Relaxed structures from a DFT study of an N vacancy near the interface of Si3N4 on Si(001)

They can include metastable forms and reference structures, such as a clean host or a free molecule. Learned potentials proposed many of the starting structures, and made any amorphous part.

A periodic cell (H36N143Si326, charge +1), relaxed in HSE06:
505
Lattice="11.5491 11.5491 0 -11.5491 11.5491 0 0.5542 0.4135 28.1478" pbc="T T T"
Si -5.001 8.944 0.031
N -4.686 15.123 0.009
N 6.863 15.069 0.042
N -0.139 4.998 0.092
Si 6.534 8.921 0.083
N -5.019 10.633 0.105
N -0.133 16.557 0.108
H 0.078 5.978 0.23
N 6.487 10.609 0.22
H 0.094 17.534 0.243
N -7.506 15.499 0.453
N 4.045 15.483 0.471
N -7.409 11.77 0.558
N 4.129 11.777 0.581
Si -1.851 12.005 0.798
Si 9.715 11.986 0.804
Si -1.858 20.052 0.919
Si -1.617 4.54 0.986
Si -1.841 8.473 0.964
Si -1.63 16.113 0.972
Si 2.488 3.463 1.128
Si -9.024 11.515 1.204
Si 2.525 11.519 1.243
Si 2.49 15.007 1.15
Si 5.641 15.345 1.225
Si -5.903 15.363 1.202
Si 2.813 19.265 1.345
Si 2.803 7.718 1.361
Si -5.921 11.412 1.4
Si 5.58 11.412 1.472
Si -6.342 7.83 1.554
Si 5.19 7.816 1.589
Si -1.603 2.359 2.219
Si -1.595 13.921 2.213
Si 2.121 5.651 2.352
Si -1.776 6.385 2.37
Si 2.125 17.204 2.351
Si -1.778 17.957 2.354
Si -5.662 5.805 2.514
Si -1.924 10.205 2.485
Si 9.63 10.198 2.483
Si -5.663 17.348 2.526
Si -9.395 9.64 2.568
Si 2.153 9.637 2.594
Si -5.563 13.468 2.558
Si 5.971 13.469 2.601
Si -9.292 13.349 2.683
Si 2.257 13.355 2.713
Si -5.838 9.681 2.927
Si 5.685 9.667 2.972
Si 0.181 6.05 3.705
Si -3.523 13.71 3.72
Si 8.023 13.708 3.735
Si 0.177 17.606 3.696
Si 0.195 2.143 3.78
Si -3.672 6.049 3.774
Si 0.089 9.882 3.776
Si 0.189 13.702 3.789
Si -3.666 17.604 3.769
Si 0.096 21.428 3.769
Si 3.961 5.761 3.896
Si 3.966 17.317 3.891
Si -3.731 9.85 3.954
Si 7.816 9.849 3.953
Si -7.412 13.476 4.04
Si 4.128 13.48 4.076
Si -7.717 9.737 4.213
Si 3.813 9.723 4.256
Si -3.624 4.079 5.124
Si 0.178 4.103 5.111
Si 0.164 7.922 5.148
Si -3.622 15.63 5.114
Si 0.175 15.662 5.112
Si 0.167 19.472 5.144
Si 0.163 0.223 5.192
Si -3.698 7.886 5.243
Si 7.851 7.887 5.244
Si -3.66 11.821 5.226
Si 0.159 11.776 5.197
Si 7.892 11.815 5.232
Si 3.939 7.684 5.336
Si -7.508 15.466 5.304
Si 4.04 15.479 5.314
Si 3.947 19.251 5.313
Si -7.546 11.672 5.487
Si 3.999 11.669 5.511
Si -1.723 4.054 6.52
Si -1.726 15.608 6.519
Si 2.06 4.028 6.568
Si -5.622 7.839 6.599
Si 2.014 7.839 6.628
Si 5.928 7.836 6.605
Si -1.743 7.856 6.557
Si -1.745 11.729 6.602
Si 9.81 11.727 6.602
Si -5.531 15.581 6.56
Si 2.055 15.585 6.57
Si 6.017 15.58 6.568
Si -1.741 19.408 6.556
Si 2.023 19.395 6.616
Si -5.541 11.735 6.683
Si 6.012 11.732 6.692
Si -9.536 11.753 6.686
Si 2.006 11.754 6.698
Si -1.738 2.148 7.921
Si -1.735 5.943 7.94
Si -1.739 13.699 7.918
Si -1.739 17.499 7.941
Si 2.038 2.152 7.99
Si -5.583 5.934 7.964
Si 2.053 5.926 7.974
Si 5.968 5.93 7.967
Si -9.48 9.77 7.975
Si -5.578 9.756 7.975
Si -1.743 9.767 7.953
Si 2.067 9.766 7.981
Si 5.974 9.753 7.982
Si 9.809 9.769 7.954
Si -5.572 13.697 7.979
Si 2.038 13.706 7.993
Si 5.98 13.694 7.986
Si 2.056 17.483 7.969
Si -3.66 5.943 9.314
Si 0.161 5.925 9.347
Si 4.012 5.958 9.3
Si -3.664 9.738 9.341
Si 7.89 9.743 9.345
Si -7.53 9.775 9.307
Si 4.022 9.774 9.312
Si -7.539 13.706 9.296
Si -3.641 13.699 9.315
Si 4.013 13.701 9.297
Si 7.912 13.698 9.324
Si -3.66 17.502 9.322
Si 0.16 17.486 9.341
Si 4.012 17.503 9.298
Si 0.137 2.148 9.352
Si 0.167 9.744 9.355
Si 0.135 13.7 9.351
Si 0.17 21.297 9.355
Si -7.529 11.737 10.596
Si -3.655 11.733 10.602
Si 0.169 11.725 10.627
Si 4.024 11.734 10.601
Si 7.899 11.734 10.614
Si 11.718 11.726 10.633
Si -3.665 4.064 10.724
Si 3.998 4.066 10.691
Si -3.669 7.813 10.738
Si 0.183 7.816 10.749
Si 4.029 7.853 10.714
Si -3.668 15.613 10.716
Si 0.169 15.611 10.741
Si 4.016 15.61 10.69
Si 4.015 19.399 10.705
Si 0.165 4.053 10.752
Si 7.884 7.829 10.751
Si 0.18 19.371 10.752
Si -5.595 11.769 11.922
Si 5.958 11.773 11.931
Si -1.748 11.672 11.965
Si 9.807 11.677 11.981
Si -9.441 11.758 11.959
Si 2.108 11.755 11.955
Si -5.631 15.633 12.047
Si -1.751 4.067 12.104
Si 2.107 4.069 12.108
Si -5.622 7.818 12.093
Si -1.746 7.78 12.11
Si 2.125 7.832 12.123
Si 5.939 7.849 12.118
Si -1.749 15.621 12.088
Si 2.12 15.624 12.088
Si 5.93 15.619 12.065
Si -1.741 19.35 12.125
Si 2.117 19.386 12.13
Si -5.549 9.857 13.264
Si 2.086 9.859 13.328
Si 6.009 9.892 13.31
Si -1.736 13.609 13.264
Si 9.806 13.609 13.29
Si -5.663 13.671 13.316
Si 5.907 13.657 13.344
Si 2.078 21.419 13.338
Si 2.137 2.092 13.375
Si -1.745 9.757 13.351
Si 9.817 9.777 13.385
Si 2.152 13.653 13.35
Si -1.74 5.915 13.601
Si 2.143 5.929 13.599
Si 5.903 5.92 13.555
Si -1.74 17.468 13.587
Si 2.157 17.471 13.589
Si 5.888 17.46 13.566
Si -7.479 9.992 14.546
Si -3.688 13.57 14.525
Si 0.168 2.02 14.63
Si 4.057 10.031 14.571
Si 7.877 13.54 14.584
Si 0.185 13.573 14.589
Si -3.674 9.73 14.677
Si 0.168 9.783 14.705
Si 7.901 9.783 14.73
Si -7.522 13.726 14.798
Si 4.03 13.746 14.791
Si 0.181 21.37 14.754
Si -3.731 5.847 14.924
Si -3.722 17.405 14.923
Si 0.223 5.928 14.994
Si 0.23 17.451 14.957
Si 4.041 5.94 15.088
Si 4.03 17.472 15.119
Si -3.678 11.717 15.912
Si -7.424 8.22 15.985
Si 4.124 8.222 15.962
Si 0.109 11.726 16.013
Si 0.174 3.794 16.126
Si 7.934 11.735 16.059
Si -7.488 11.779 16.097
Si 4.029 11.838 16.123
Si 11.63 11.765 16.121
Si -3.666 15.292 16.072
Si 0.18 15.336 16.097
Si 7.852 15.292 16.085
Si -3.77 7.864 16.153
Si 7.791 7.883 16.151
Si 0.292 7.988 16.238
Si 0.336 19.503 16.195
Si -7.507 15.388 16.537
Si 3.999 15.356 16.576
H -1.931 9.805 17.129
H 9.732 9.813 17.133
Si -1.736 19.858 17.225
Si -1.773 3.178 17.296
Si -1.798 8.314 17.303
Si -1.848 12.224 17.273
Si -1.741 14.694 17.28
Si 2.356 8.684 17.382
Si -9.486 11.74 17.366
Si -5.49 11.686 17.375
Si 6.031 11.704 17.408
Si 2.007 11.794 17.39
Si 2.345 20.21 17.399
Si -5.635 8.521 17.473
Si 5.905 8.538 17.455
Si 9.741 12.297 17.542
Si -5.36 14.762 17.631
Si 1.902 3.359 17.698
Si 6.165 14.769 17.669
Si 1.818 14.862 17.735
N -5.448 10.126 18.178
N 6.044 10.13 18.175
N 2.125 10.25 18.245
N -9.538 10.227 18.267
N -5.264 13.096 18.434
N 2.759 7.427 18.533
N 6.272 13.107 18.481
N -9.651 13.207 18.455
N 1.636 13.193 18.471
N 2.775 18.982 18.558
N 5.644 7.369 18.713
H -5.181 6.657 18.81
H 6.378 6.673 18.795
N -5.897 7.374 18.754
N -1.792 4.039 18.858
H 0.04 7.188 18.874
H -4.702 10.087 18.881
H 6.81 10.061 18.862
N -1.735 15.526 18.873
N -4.888 15.873 18.936
N 1.337 16.072 18.949
H 0.049 18.773 18.864
N 1.348 4.391 19.037
N 6.635 15.889 18.968
N 4.016 5.105 19.419
Si 4.175 6.839 19.386
N -0.394 9.877 19.417
Si -1.6 11.136 19.382
Si 4.177 18.377 19.423
Si 1.352 7.36 19.532
N 4.014 16.644 19.452
Si 1.358 18.88 19.537
Si -1.74 20.181 19.508
Si -1.694 8.695 19.612
Si -3.345 4.082 19.705
Si -0.268 4.138 19.719
Si -3.313 15.593 19.668
N -0.553 21.519 19.666
Si 1.262 10.161 19.774
Si 9.658 11.103 19.783
Si -0.214 15.777 19.764
Si 1.144 21.694 19.801
N 8.525 9.79 19.852
Si 1.349 1.485 20.045
Si 0.796 12.91 20.034
N -2.765 10.05 20.118
N -0.861 12.405 20.201
Si -5.123 13.234 20.189
Si 6.409 13.237 20.239
Si 5.357 15.837 20.215
Si -6.173 15.852 20.166
Si 2.484 4.937 20.265
Si 2.464 16.446 20.275
H -1.484 13.179 20.395
N 0.204 2.599 20.516
N 1.645 8.747 20.538
N 1.615 20.291 20.543
N -3.714 14.144 20.602
N 5.101 14.241 20.741
N 7.788 14.211 20.656
N -6.439 14.251 20.668
N 0.518 14.459 20.659
N 1.728 6.352 20.81
N -9.971 11.532 20.817
N 1.61 11.54 20.794
N 1.728 17.887 20.823
H -7.548 10.244 20.869
H 3.994 10.275 20.862
N -2.281 19.188 20.854
N -2.203 7.736 20.987
H -5.379 8.692 20.993
N -3.138 5.056 21.122
H 5.913 8.528 21.138
N -3.153 16.556 21.09
N -0.566 4.937 21.234
N 4.149 7.172 21.164
N 4.137 18.721 21.194
N 9.486 11.831 21.312
H 9.487 12.848 21.321
N -0.596 16.584 21.277
Si 8.218 9.028 21.389
Si 2.579 7.739 21.522
N -5.559 12.11 21.48
N 6.002 12.081 21.509
Si 2.558 19.276 21.535
H -5.04 5.804 21.6
Si -3.165 9.2 21.595
N -5.774 16.647 21.642
H -4.988 17.281 21.612
Si -1.904 6.121 21.698
N 6.525 9.121 21.696
N -4.897 9.225 21.714
N 5.781 16.656 21.678
Si -1.952 17.67 21.665
N 3.092 4.382 21.793
N 3.086 15.93 21.82
N -7.543 10.399 21.877
N 3.978 10.39 21.876
Si -0.343 3.362 21.99
Si -0.291 15.008 22.047
Si -3.226 15.102 21.987
Si 8.259 15.159 22.042
Si -6.653 13.345 22.119
Si 4.296 5.715 22.197
Si 2.653 11.473 22.23
N -8.406 13.147 22.247
Si 4.904 13.309 22.19
Si 4.279 17.254 22.22
Si 5.692 10.527 22.279
Si -5.822 10.569 22.278
Si -8.862 11.455 22.263
N -1.816 2.784 22.434
N 3.186 13.114 22.385
N -1.751 14.28 22.377
H 0.044 20.291 22.44
H 0.042 8.732 22.481
H 11.522 11.631 22.594
Si 2.517 3.13 22.821
H -0.535 11.593 22.809
Si 2.52 14.65 22.842
N 8.986 9.57 22.884
N -0.243 7.934 23.035
Si 9.415 11.29 22.97
N -0.276 19.533 23.031
N 0.829 3.023 23.138
N 2.407 8.08 23.108
N 2.379 19.642 23.12
N -2.567 9.524 23.227
N 0.836 14.592 23.224
N -2.232 6.385 23.431
N -2.3 18.03 23.38
N 11.067 11.603 23.505
N -3.524 15.363 23.695
Si -1.797 19.75 23.735
Si -1.725 8.067 23.832
N 2.082 10.837 23.795
N -9.414 10.864 23.818
N -0.664 11.534 23.817
N 5.488 13.521 23.84
N -6.136 13.553 23.788
N 7.969 15.339 23.761
N 4.228 5.945 23.898
Si 1.108 7.419 23.928
N 8.314 12.406 23.862
N -3.329 12.489 23.86
Si -2.431 13.955 23.909
N 4.225 17.502 23.924
Si 1.062 18.997 23.935
N -5.493 10.802 23.99
N 6.067 10.759 23.981
Si 9.087 13.95 23.965
N 1.379 5.78 24.076
N 1.361 17.362 24.13
H 4.41 7.927 24.244
Si -2.321 11.073 24.18
Si 2.65 9.252 24.312
H 4.39 19.455 24.281
Si 2.641 20.804 24.327
N 3.083 3.523 24.357
Si 6.654 12.332 24.429
Si -4.966 12.414 24.434
N 3.114 15.072 24.371
Si -3.145 5.312 24.507
H 0.62 5.27 24.517
Si -3.147 16.906 24.452
H 0.613 16.835 24.569
Si 2.844 5.205 24.736
N -7.28 8.82 24.709
N 4.273 8.824 24.695
Si 0.781 23.141 24.713
Si 0.456 2.767 24.792
Si 0.798 11.545 24.772
Si 0.448 14.292 24.848
Si 2.838 16.749 24.753
N -4.491 6.29 24.899
N -4.506 17.864 24.858
Si 5.504 5.648 25.007
Si 5.505 17.18 25.021
N -1.237 2.509 25.069
N -1.26 14.073 25.073
Si -7.077 14.34 25.056
Si 4.497 14.32 25.068
N 1.387 8.434 25.312
Si -6.001 9.757 25.284
Si 5.53 9.764 25.301
N 1.309 20.061 25.298
N -1.61 20.251 25.437
N 1.329 1.514 25.47
N 1.311 13.033 25.532
N -1.457 8.396 25.55
N -2.753 10.828 25.849
N -6.312 15.691 25.765
N 5.253 15.676 25.787
N 0.418 4.095 25.87
N 0.41 15.63 25.91
N -2.417 4.861 26.031
N -2.414 16.473 25.985
N 0.337 10.717 26.141
N 0.195 22.389 26.082
N 6.615 12.42 26.177
N -4.978 12.555 26.172
Si -1.24 15.294 26.243
Si -0.011 20.706 26.176
Si -1.21 3.71 26.259
N -4.574 8.828 26.282
N 6.933 8.896 26.269
Si 0.103 9.043 26.255
N -7.613 13.277 26.295
N 3.954 13.271 26.322
Si 6.785 7.112 26.407
Si -2.738 9.219 26.353
Si 8.703 9.555 26.352
N 2.828 5.34 26.472
N 5.215 6.519 26.549
Si -4.773 7.061 26.455
N -6.801 10.577 26.512
N 4.692 10.569 26.519
N 2.826 16.873 26.491
N 5.202 18.05 26.568
Si -9.234 13.27 26.904
Si 2.327 13.259 26.942
H -7.513 10.039 26.985
H 3.951 10.045 26.961
Si -3.556 11.932 27.026
Si 5.042 12.146 27.009
Si -6.509 12.176 26.991
Si 1.431 4.57 27.143
Si 4.456 5.068 27.058
Si 7.984 11.777 27.1
Si 4.452 16.591 27.071
Si 1.431 16.111 27.169
H -1.238 3.218 27.639
H -1.327 14.811 27.622
Si -2.959 5.066 27.694
N -3.747 6.57 27.697
Si -2.963 16.675 27.657
N -3.739 18.183 27.652
Si 0.437 11.08 27.82
N 9.073 12.762 27.832
Si 0.418 22.67 27.782
N 2.074 3.178 27.912
N -9.521 11.88 27.941
N -2.528 12.867 27.899
N 2.078 14.721 27.941
H -3.095 18.927 27.927
N -0.007 20.865 27.943
N 8.815 9.022 28.039
N 0.039 9.256 28.018
N 2.025 11.883 27.997
H -3.161 7.303 28.083
H 2.988 8.316 28.076
N -2.719 8.998 28.06
H 7.719 14.51 28.096
H -3.796 14.57 28.091
H 2.983 19.86 28.063
